Relaxed structures: Pm-3m ScPd3(110) on P63/mmc ZrNi3(10-10)

4 cells of ScPd3(110) on 4 of ZrNi3(10-10), with [1-11] along [1-213]; the film is strained by +3.1% and −2.4% in the plane and −0.3% along its normal. The learned potential PET-MAD placed the film on the substrate, for up to three pairs of terminations. DFT then relaxed up to 6 Å on each side of the interface, with the rest of the substrate held and the rest of the film rigid, and the same atoms of each slab alone.

The interface (72 Ni, 60 Pd, 20 Sc and 24 Zr atoms), relaxed in r2SCAN+rVV10:
176
Lattice="4.2634 5.2483 0 -8.5268 10.4966 0 0 0 40.32" pbc="T T F"
Ni -3.198 4.02 7.113
Ni 1.065 4.02 7.113
Ni -3.197 6.475 7.112
Ni 1.067 6.475 7.112
Ni -7.462 9.268 7.113
Ni -3.198 9.268 7.113
Ni -7.46 11.723 7.112
Ni -3.197 11.723 7.112
Ni -1.067 5.249 7.722
Ni 3.196 5.249 7.722
Ni -5.33 10.497 7.722
Ni -1.067 10.497 7.722
Zr -1.065 2.625 7.818
Zr -5.328 7.873 7.818
Zr -1.065 7.873 7.818
Zr -5.328 13.121 7.818
Zr -3.198 5.248 9.31
Zr 1.065 5.248 9.31
Zr -7.462 10.497 9.31
Zr -3.198 10.497 9.31
Ni 1.066 2.625 9.442
Ni -3.197 7.873 9.442
Ni 1.066 7.873 9.442
Ni -3.197 13.121 9.442
Ni -1.066 1.412 10.144
Ni -1.066 3.836 10.144
Ni -5.33 6.66 10.144
Ni -1.066 6.66 10.144
Ni -5.33 9.085 10.144
Ni -1.066 9.085 10.144
Ni -5.33 11.909 10.144
Ni -5.33 14.333 10.144
Ni 1.066 1.403 11.556
Ni 1.065 3.847 11.557
Ni -3.197 6.651 11.556
Ni 1.066 6.651 11.556
Ni -3.198 9.096 11.557
Ni 1.065 9.096 11.557
Ni -3.197 11.899 11.556
Ni -3.198 14.344 11.557
Ni -1.066 2.624 12.259
Ni -5.329 7.872 12.259
Ni -1.066 7.872 12.259
Ni -5.329 13.121 12.259
Zr -1.066 5.248 12.36
Zr 3.198 5.248 12.36
Zr -5.329 10.497 12.36
Zr -1.066 10.497 12.36
Zr 1.066 2.624 13.876
Zr -3.198 7.872 13.876
Zr 1.066 7.872 13.876
Zr -3.198 13.121 13.876
Ni -3.198 5.248 13.977
Ni 1.066 5.248 13.977
Ni -7.461 10.497 13.977
Ni -3.198 10.497 13.977
Ni -1.075 4.016 14.649
Ni -1.075 9.239 14.635
Ni -1.057 11.752 14.632
Ni 3.207 4.033 14.67
Ni -1.074 6.48 14.672
Ni 3.193 6.473 14.683
Ni -5.317 9.278 14.691
Ni -5.321 11.717 14.67
Ni -3.229 4.045 16.084
Ni 1.062 4.011 16.081
Ni 1.05 6.433 16.098
Ni -7.432 9.313 16.109
Ni -3.185 9.279 16.15
Ni -7.465 11.722 16.108
Ni -3.168 11.704 16.108
Ni -3.192 6.463 16.155
Ni -1.059 10.496 16.629
Ni -1.101 5.225 16.72
Ni 3.207 5.246 16.784
Ni -5.289 10.525 16.793
Zr -1.147 2.67 16.9
Zr -5.332 7.865 16.918
Zr -1.036 7.879 16.938
Zr -5.272 13.12 16.868
Ni 1.065 2.595 18.27
Zr -3.551 5.053 18.545
Zr 1.005 5.142 18.468
Ni -3.185 7.807 18.506
Zr -2.832 10.583 18.533
Zr -7.37 10.491 18.58
Ni -3.15 13.179 18.62
Ni 1.048 7.714 18.779
Ni -0.957 1.264 18.915
Ni -1.276 6.238 18.867
Ni -5.082 9.384 18.928
Ni 3.108 3.939 19.034
Ni -5.249 11.873 19.159
Ni -1.141 3.777 19.426
Ni -5.236 7.057 19.493
Ni -1.139 8.451 19.558
Pd 1.207 2.373 20.683
Pd -3.478 9.315 20.815
Pd -2.532 5.808 20.914
Pd 0.142 6.35 20.868
Pd -6.318 8.886 20.931
Pd -0.943 10.342 20.973
Pd -4.556 13.424 20.993
Pd 2.727 7.013 21.073
Pd -0.612 4.046 22.131
Sc 2.046 4.595 22.15
Sc 0.97 8.69 22.137
Sc -5.448 11.184 22.124
Pd -8.116 10.6 22.161
Pd -2.785 11.824 22.224
Sc -4.386 7.317 22.343
Pd -1.633 7.982 22.274
Pd 1.244 2.376 23.532
Pd -2.467 5.66 23.632
Pd 0.215 6.302 23.591
Pd -6.245 8.948 23.627
Pd -3.562 9.594 23.599
Pd -4.63 13.524 23.647
Pd -1.405 1.734 23.682
Pd -0.881 10.262 23.665
Sc -0.613 4.02 24.994
Pd 2.038 4.663 24.977
Pd -4.352 7.308 25.03
Sc -1.676 7.948 25.03
Pd 0.977 8.605 24.982
Sc -8.088 10.584 24.99
Pd -5.43 11.232 24.973
Sc -2.766 11.892 25.011
Pd 1.241 2.377 26.386
Pd -2.489 5.657 26.386
Pd 0.175 6.313 26.386
Pd 2.84 6.969 26.386
Pd -6.22 8.937 26.386
Pd -3.555 9.593 26.386
Pd -0.891 10.249 26.386
Pd -4.621 13.529 26.386
Pd -0.624 4.017 27.784
Sc 2.041 4.673 27.784
Sc -4.355 7.297 27.784
Pd -1.69 7.953 27.784
Sc 0.975 8.609 27.784
Pd -8.085 10.577 27.784
Sc -5.42 11.233 27.784
Pd -2.756 11.889 27.784
Pd 1.242 2.379 29.168
Pd -2.485 5.658 29.168
Pd 0.177 6.315 29.168
Pd 2.844 6.97 29.168
Pd -6.218 8.939 29.168
Pd -3.551 9.594 29.168
Pd -0.889 10.251 29.168
Pd -4.616 13.53 29.168
Sc -0.622 4.017 30.54
Sc -1.688 7.953 30.54
Sc -8.083 10.578 30.54
Sc -2.754 11.889 30.54
Pd 2.042 4.675 30.558
Pd -4.353 7.299 30.558
Pd 0.976 8.611 30.558
Pd -5.419 11.235 30.558
Pd 1.249 2.386 32.018
Pd -2.491 5.654 32.014
Pd 0.183 6.322 32.018
Pd 2.838 6.966 32.014
Pd -6.212 8.946 32.018
Pd -3.557 9.59 32.014
Pd -0.883 10.258 32.018
Pd -4.623 13.526 32.014
Pd -0.622 4.02 33.228
Sc 2.046 4.677 33.16
Sc -4.349 7.301 33.16
Pd -1.687 7.957 33.228
Sc 0.98 8.613 33.16
Pd -8.083 10.581 33.228
Sc -5.415 11.237 33.16
Pd -2.753 11.893 33.228

The strained slab of Pm-3m ScPd3(110) alone (60 Pd and 20 Sc atoms), relaxed in r2SCAN+rVV10:
80
Lattice="4.2634 5.2483 0 -8.5268 10.4966 0 0 0 25.6" pbc="T T F"
Pd 1.255 2.389 6.669
Pd -2.494 5.634 6.67
Pd 0.189 6.325 6.669
Pd 2.835 6.947 6.67
Pd -6.206 8.95 6.669
Pd -3.56 9.57 6.67
Pd -0.876 10.262 6.67
Pd -4.626 13.507 6.669
Sc 2.046 4.667 7.937
Sc -4.349 7.292 7.937
Sc 0.981 8.603 7.937
Sc -5.415 11.228 7.937
Pd -0.618 4.012 7.961
Pd -1.685 7.948 7.96
Pd -8.08 10.572 7.96
Pd -2.75 11.884 7.96
Pd 1.246 2.371 9.351
Pd -2.482 5.652 9.351
Pd 0.179 6.307 9.351
Pd 2.847 6.964 9.351
Pd -6.216 8.931 9.351
Pd -3.548 9.589 9.351
Pd -0.886 10.243 9.351
Pd -4.614 13.525 9.351
Sc -0.619 4.011 10.716
Pd 2.046 4.668 10.728
Pd -4.349 7.292 10.728
Sc -1.685 7.948 10.715
Pd 0.98 8.604 10.728
Sc -8.08 10.572 10.715
Pd -5.415 11.228 10.728
Sc -2.75 11.884 10.715
Pd 1.246 2.372 12.099
Pd -2.484 5.652 12.099
Pd 0.181 6.308 12.099
Pd 2.845 6.964 12.099
Pd -6.215 8.932 12.099
Pd -3.55 9.588 12.099
Pd -0.885 10.244 12.099
Pd -4.616 13.524 12.099
Pd -0.619 4.012 13.497
Sc 2.046 4.668 13.497
Sc -4.349 7.292 13.497
Pd -1.685 7.948 13.497
Sc 0.98 8.604 13.497
Pd -8.08 10.572 13.497
Sc -5.415 11.228 13.497
Pd -2.751 11.884 13.497
Pd 1.248 2.374 14.881
Pd -2.48 5.653 14.881
Pd 0.182 6.31 14.881
Pd 2.85 6.965 14.881
Pd -6.213 8.934 14.881
Pd -3.545 9.589 14.881
Pd -0.884 10.246 14.881
Pd -4.611 13.525 14.881
Sc -0.617 4.012 16.253
Pd 2.047 4.67 16.271
Pd -4.348 7.294 16.271
Sc -1.683 7.948 16.253
Pd 0.981 8.606 16.271
Sc -8.078 10.572 16.253
Pd -5.414 11.23 16.271
Sc -2.748 11.884 16.253
Pd 1.254 2.381 17.732
Pd -2.486 5.649 17.727
Pd 0.188 6.317 17.732
Pd 2.843 6.961 17.727
Pd -6.207 8.941 17.732
Pd -3.552 9.585 17.727
Pd -0.878 10.253 17.732
Pd -4.618 13.521 17.727
Pd -0.616 4.015 18.941
Sc 2.051 4.672 18.873
Sc -4.344 7.296 18.873
Pd -1.682 7.951 18.941
Sc 0.986 8.608 18.873
Pd -8.077 10.576 18.941
Sc -5.41 11.232 18.873
Pd -2.748 11.888 18.941

The interface (72 Ni, 60 Pd, 20 Sc and 24 Zr atoms), relaxed in r2SCAN+rVV10:
176
Lattice="4.2634 5.2483 0 -8.5268 10.4966 0 0 0 40.32" pbc="T T F"
Zr 1.069 2.626 7.079
Zr -3.194 7.874 7.079
Zr 1.069 7.874 7.079
Zr -3.194 13.122 7.079
Ni -3.198 5.248 7.244
Ni 1.066 5.249 7.244
Ni -7.461 10.497 7.244
Ni -3.198 10.497 7.244
Ni -1.065 4.05 7.795
Ni 3.198 4.05 7.795
Ni -1.063 6.449 7.794
Ni 3.2 6.449 7.794
Ni -5.329 9.299 7.795
Ni -1.065 9.299 7.795
Ni -5.327 11.697 7.794
Ni -1.063 11.697 7.794
Ni -3.196 3.999 9.263
Ni 1.068 3.999 9.263
Ni -3.195 6.501 9.264
Ni 1.068 6.501 9.264
Ni -7.459 9.248 9.263
Ni -3.196 9.248 9.263
Ni -7.458 11.749 9.264
Ni -3.195 11.749 9.264
Zr -1.064 2.626 9.994
Ni -1.065 5.25 9.967
Ni 3.198 5.25 9.967
Zr -5.328 7.874 9.994
Zr -1.064 7.874 9.994
Ni -5.329 10.498 9.967
Ni -1.065 10.498 9.967
Zr -5.328 13.122 9.994
Zr -3.197 5.248 11.573
Zr 1.066 5.248 11.573
Zr -7.46 10.497 11.573
Zr -3.197 10.497 11.573
Ni 1.066 2.625 11.65
Ni -3.197 7.873 11.65
Ni 1.066 7.873 11.65
Ni -3.197 13.122 11.65
Ni -1.066 1.4 12.356
Ni -1.066 3.848 12.356
Ni -5.329 6.648 12.356
Ni -1.066 6.648 12.356
Ni -5.329 9.097 12.356
Ni -1.066 9.097 12.356
Ni -5.329 11.896 12.356
Ni -5.329 14.345 12.356
Ni 1.066 1.4 13.77
Ni 1.066 3.848 13.77
Ni -3.198 6.648 13.77
Ni 1.066 6.648 13.77
Ni -3.198 9.097 13.77
Ni 1.066 9.097 13.77
Ni -3.198 11.896 13.77
Ni -3.198 14.345 13.77
Ni -1.056 2.633 14.474
Ni -5.339 7.866 14.469
Ni -1.062 7.872 14.471
Ni -5.332 13.122 14.474
Zr -1.071 5.261 14.566
Zr 3.201 5.259 14.572
Zr -5.335 10.486 14.56
Zr -1.059 10.488 14.558
Zr 1.076 2.633 16.147
Zr -3.214 7.841 16.104
Zr 1.088 7.899 16.12
Ni -3.198 10.469 16.142
Zr -3.212 13.128 16.13
Ni -3.201 5.252 16.239
Ni 1.068 5.275 16.171
Ni -7.461 10.504 16.201
Ni -1.052 4.047 16.846
Ni -1.072 9.199 16.844
Ni -1.079 11.733 16.829
Ni 3.206 4.081 16.895
Ni -1.065 6.547 16.875
Ni 3.213 6.487 16.94
Ni -5.348 9.243 16.914
Ni -5.334 11.674 16.855
Ni -3.252 9.216 18.243
Ni 1.122 4.101 18.347
Ni 1.112 6.516 18.264
Ni -3.231 11.625 18.289
Ni -3.227 4.082 18.419
Ni -3.196 6.449 18.427
Ni -7.429 9.318 18.368
Ni -7.477 11.704 18.377
Ni -0.941 5.304 18.837
Ni -1.189 10.457 18.773
Zr -5.297 13.095 18.94
Ni -5.277 10.506 19.023
Zr -1.056 2.772 19.069
Ni 3.188 5.236 19.122
Zr -5.38 7.738 19.134
Zr -1.099 7.924 19.314
Pd -2.943 9.836 20.634
Pd 0.71 6.264 20.7
Pd 1.55 2.357 20.832
Pd -2 5.757 20.914
Pd -0.253 10.365 20.926
Pd -3.842 13.861 20.865
Pd -5.571 9.279 21.131
Pd -0.918 1.484 21.175
Pd -2.121 12.043 22.13
Pd -0.157 4.068 22.151
Sc 2.534 4.554 22.247
Pd -1.122 8.058 22.157
Sc 1.506 8.633 22.234
Sc -4.789 11.532 22.209
Sc -3.747 7.475 22.263
Pd -7.469 10.7 22.416
Pd 0.743 6.375 23.544
Pd -2.982 9.747 23.526
Pd 1.796 2.49 23.646
Pd -1.927 5.767 23.625
Pd -0.317 10.353 23.63
Pd -4.031 13.632 23.638
Pd -0.876 1.851 23.747
Pd -5.621 9.016 23.733
Pd -2.748 3.463 25.005
Sc -0.074 4.143 25.014
Pd 2.602 4.773 25.014
Pd -3.756 7.409 25.012
Sc -1.12 8.059 25.024
Pd -4.837 11.343 25.001
Sc -2.169 11.976 25.014
Sc -7.512 10.681 25.087
Pd -0.854 1.826 26.408
Pd 1.811 2.482 26.408
Pd -1.92 5.762 26.408
Pd 0.745 6.419 26.408
Pd -5.65 9.043 26.408
Pd -2.986 9.699 26.408
Pd -0.321 10.355 26.408
Pd -4.052 13.635 26.408
Sc -2.719 3.466 27.806
Pd -0.055 4.122 27.806
Sc 2.61 4.778 27.806
Sc -3.785 7.403 27.806
Pd -1.12 8.059 27.806
Pd -7.516 10.683 27.806
Sc -4.851 11.339 27.806
Pd -2.186 11.995 27.806
Pd -0.849 1.827 29.19
Pd 1.812 2.484 29.19
Pd -1.915 5.764 29.19
Pd 0.746 6.421 29.19
Pd -5.649 9.045 29.19
Pd -2.981 9.7 29.19
Pd -0.32 10.357 29.19
Pd -4.047 13.636 29.19
Pd -2.718 3.468 30.58
Sc -0.052 4.123 30.562
Pd 2.611 4.781 30.58
Pd -3.784 7.405 30.58
Sc -1.118 8.059 30.562
Sc -7.513 10.683 30.562
Pd -4.85 11.341 30.58
Sc -2.184 11.995 30.562
Pd -0.856 1.823 32.036
Pd 1.818 2.492 32.04
Pd -1.922 5.759 32.036
Pd 0.752 6.428 32.04
Pd -5.643 9.052 32.04
Pd -2.988 9.695 32.036
Pd -0.314 10.364 32.04
Pd -4.053 13.632 32.036
Sc -2.714 3.47 33.182
Pd -0.052 4.126 33.25
Sc 2.616 4.782 33.182
Sc -3.779 7.407 33.182
Pd -1.118 8.062 33.25
Pd -7.513 10.686 33.25
Sc -4.845 11.343 33.182
Pd -2.184 11.998 33.25

The interface (72 Ni, 60 Pd, 20 Sc and 24 Zr atoms), relaxed in r2SCAN+rVV10:
176
Lattice="4.2634 5.2483 0 -8.5268 10.4966 0 0 0 40.32" pbc="T T F"
Zr 1.069 2.626 6.719
Zr -3.194 7.874 6.719
Zr 1.069 7.874 6.719
Zr -3.194 13.122 6.719
Ni -3.198 5.248 6.883
Ni 1.066 5.249 6.883
Ni -7.461 10.497 6.883
Ni -3.198 10.497 6.883
Ni -1.065 4.05 7.435
Ni 3.198 4.05 7.435
Ni -1.063 6.449 7.434
Ni 3.2 6.449 7.434
Ni -5.329 9.299 7.435
Ni -1.065 9.299 7.435
Ni -5.327 11.697 7.434
Ni -1.063 11.697 7.434
Ni -3.196 3.999 8.903
Ni 1.068 3.999 8.903
Ni -3.195 6.501 8.903
Ni 1.068 6.501 8.903
Ni -7.459 9.248 8.903
Ni -3.196 9.248 8.903
Ni -7.458 11.749 8.903
Ni -3.195 11.749 8.903
Zr -1.064 2.626 9.633
Ni -1.065 5.25 9.607
Ni 3.198 5.25 9.607
Zr -5.328 7.874 9.633
Zr -1.064 7.874 9.633
Ni -5.329 10.498 9.607
Ni -1.065 10.498 9.607
Zr -5.328 13.122 9.633
Zr -3.197 5.248 11.213
Zr 1.066 5.248 11.213
Zr -7.46 10.497 11.213
Zr -3.197 10.497 11.213
Ni 1.066 2.625 11.29
Ni -3.197 7.873 11.29
Ni 1.066 7.873 11.29
Ni -3.197 13.122 11.29
Ni -1.066 1.4 11.996
Ni -1.066 3.848 11.996
Ni -5.329 6.648 11.996
Ni -1.066 6.648 11.996
Ni -5.329 9.097 11.996
Ni -1.066 9.097 11.996
Ni -5.329 11.896 11.996
Ni -5.329 14.345 11.996
Ni 1.066 1.4 13.409
Ni 1.066 3.848 13.409
Ni -3.198 6.648 13.409
Ni 1.066 6.648 13.409
Ni -3.198 9.097 13.409
Ni 1.066 9.097 13.409
Ni -3.198 11.896 13.409
Ni -3.198 14.345 13.409
Ni -1.062 2.623 14.111
Ni -5.333 7.875 14.106
Ni -1.062 7.871 14.107
Ni -5.333 13.122 14.111
Zr -1.065 5.238 14.213
Zr 3.198 5.248 14.202
Zr -5.33 10.507 14.213
Zr -1.066 10.497 14.218
Zr -3.198 7.873 15.723
Zr 1.066 2.625 15.78
Ni -3.195 5.211 15.797
Ni 1.064 5.242 15.768
Zr 1.072 7.881 15.755
Ni -7.459 10.503 15.768
Ni -3.201 10.535 15.798
Zr -3.204 13.113 15.754
Ni 3.182 4.023 16.545
Ni -1.067 6.449 16.547
Ni 3.213 6.473 16.544
Ni -5.329 9.296 16.547
Ni -1.069 4.019 16.608
Ni -1.041 9.268 16.579
Ni -5.327 11.728 16.607
Ni -1.093 11.725 16.58
Ni -3.208 6.386 17.809
Ni 1.062 6.47 17.821
Ni -7.458 9.275 17.823
Ni -3.188 9.361 17.81
Ni 1.059 4.145 17.95
Ni -7.456 11.6 17.95
Ni -3.174 3.95 18.071
Ni -3.223 11.797 18.073
Ni 3.195 5.248 18.72
Ni -1.067 10.496 18.706
Zr -0.878 2.552 18.828
Ni -1.063 5.201 18.796
Zr -1.182 7.801 18.788
Zr -5.215 7.945 18.79
Ni -5.333 10.545 18.793
Zr -5.519 13.193 18.829
Pd -3.297 5.781 20.137
Pd -3.102 9.964 20.139
Pd 1.113 6.809 20.192
Pd -3.254 14.179 20.195
Pd 0.69 4.081 20.598
Pd -7.09 11.663 20.596
Pd -0.598 8.801 21.183
Pd -1.539 12.189 21.183
Sc -2.063 3.884 21.417
Sc 3.197 5.249 21.366
Sc -4.336 11.858 21.418
Sc -3.199 7.871 21.614
Pd -1.232 6.228 22.408
Pd -5.167 9.513 22.405
Pd -0.24 2.283 22.562
Pd 2.369 2.965 22.555
Pd -3.968 5.566 22.789
Pd 1.352 6.897 22.792
Pd -2.433 10.175 22.794
Pd -3.487 14.096 22.799
Sc 0.54 4.583 24.044
Sc -6.945 11.161 24.044
Pd -2.092 3.957 24.072
Pd 3.194 5.248 24.061
Sc -5.873 7.231 24.111
Sc -0.529 8.508 24.112
Pd -4.31 11.787 24.071
Pd -3.199 7.869 24.168
Pd -0.261 2.298 25.419
Pd 2.391 2.949 25.41
Pd -1.313 6.23 25.395
Pd -5.088 9.512 25.385
Pd -3.992 5.559 25.494
Pd 1.343 6.885 25.492
Pd -2.411 10.182 25.5
Pd -3.479 14.104 25.501
Sc -2.142 3.933 26.847
Pd 0.523 4.589 26.847
Sc 3.188 5.245 26.847
Sc -3.208 7.87 26.847
Pd -0.543 8.526 26.847
Pd -6.938 11.15 26.847
Sc -4.273 11.806 26.847
Pd -1.609 12.462 26.847
Pd -0.276 2.293 28.245
Pd 2.388 2.949 28.245
Pd -4.007 5.573 28.245
Pd -1.342 6.23 28.245
Pd 1.322 6.886 28.245
Pd -5.073 9.51 28.245
Pd -2.408 10.166 28.245
Pd -3.474 14.102 28.245
Pd -2.121 3.939 29.635
Sc 0.525 4.587 29.62
Pd 3.208 5.251 29.635
Pd -3.187 7.875 29.635
Sc -0.541 8.523 29.62
Sc -6.936 11.147 29.62
Pd -4.253 11.811 29.635
Sc -1.607 12.459 29.62
Pd 2.386 2.952 30.974
Pd -4.009 5.576 30.974
Pd 1.321 6.888 30.974
Pd -5.074 9.512 30.974
Pd -0.287 2.288 31.077
Pd -1.353 6.224 31.077
Pd -2.418 10.161 31.077
Pd -3.484 14.097 31.077
Pd 0.491 4.581 32.316
Pd -0.575 8.518 32.316
Pd -6.97 11.142 32.316
Pd -1.641 12.454 32.316
Sc -2.163 3.941 32.389
Sc 3.167 5.253 32.389
Sc -3.229 7.877 32.389
Sc -4.294 11.814 32.389
Pd 2.324 2.953 33.611
Pd -4.071 5.577 33.611
Pd 1.258 6.889 33.611
Pd -5.137 9.513 33.611

The strained slab of Pm-3m ScPd3(110) alone (60 Pd and 20 Sc atoms), relaxed in r2SCAN+rVV10:
80
Lattice="4.2634 5.2483 0 -8.5268 10.4966 0 0 0 26.88" pbc="T T F"
Pd -3.94 5.58 6.666
Pd 1.348 6.912 6.697
Pd -2.464 10.168 6.677
Pd -3.494 14.088 6.711
Sc 3.193 5.259 7.945
Pd -5.843 7.217 7.934
Pd -0.555 8.531 7.933
Sc -2.134 3.921 7.953
Pd 0.527 4.594 7.978
Sc -3.196 7.869 7.96
Pd -6.929 11.159 7.982
Sc -4.264 11.827 7.955
Pd -0.271 2.294 9.216
Pd 2.406 2.967 9.203
Pd -1.35 6.232 9.199
Pd -5.044 9.516 9.188
Pd -3.994 5.571 9.319
Pd 1.311 6.901 9.322
Pd -2.402 10.176 9.331
Pd -3.442 14.102 9.334
Pd -2.119 3.94 10.667
Sc 0.53 4.593 10.692
Pd 3.195 5.253 10.656
Sc -5.862 7.218 10.691
Pd -3.199 7.873 10.669
Sc -0.534 8.525 10.691
Sc -6.933 11.161 10.693
Pd -4.28 11.809 10.665
Pd 2.404 2.96 12.042
Pd -1.334 6.231 12.047
Pd -5.061 9.517 12.034
Pd -0.269 2.294 12.055
Pd -3.996 5.576 12.065
Pd 1.336 6.89 12.068
Pd -2.399 10.172 12.077
Pd -3.465 14.107 12.078
Sc -2.14 3.936 13.444
Pd 0.525 4.593 13.444
Sc 3.189 5.249 13.444
Sc -3.206 7.873 13.444
Pd -0.541 8.529 13.444
Pd -6.936 11.153 13.444
Sc -4.272 11.809 13.444
Pd -1.607 12.465 13.444
Pd -0.275 2.296 14.842
Pd 2.39 2.952 14.842
Pd -4.005 5.577 14.842
Pd -1.341 6.233 14.842
Pd 1.324 6.889 14.842
Pd -5.071 9.513 14.842
Pd -2.406 10.169 14.842
Pd -3.472 14.105 14.842
Pd -2.119 3.942 16.232
Sc 0.527 4.59 16.217
Pd 3.21 5.254 16.232
Pd -3.185 7.878 16.232
Sc -0.539 8.526 16.217
Sc -6.934 11.15 16.217
Pd -4.251 11.815 16.232
Sc -1.605 12.462 16.217
Pd 2.388 2.955 17.57
Pd -4.007 5.579 17.57
Pd 1.322 6.891 17.57
Pd -5.073 9.515 17.57
Pd -0.285 2.291 17.674
Pd -1.351 6.227 17.674
Pd -2.417 10.164 17.674
Pd -3.483 14.1 17.674
Pd 0.493 4.585 18.913
Pd -0.573 8.521 18.913
Pd -6.968 11.145 18.913
Pd -1.639 12.457 18.913
Sc -2.161 3.944 18.985
Sc 3.168 5.256 18.985
Sc -3.227 7.88 18.985
Sc -4.293 11.817 18.985
Pd 2.325 2.956 20.208
Pd -4.07 5.58 20.208
Pd 1.26 6.892 20.208
Pd -5.136 9.516 20.208
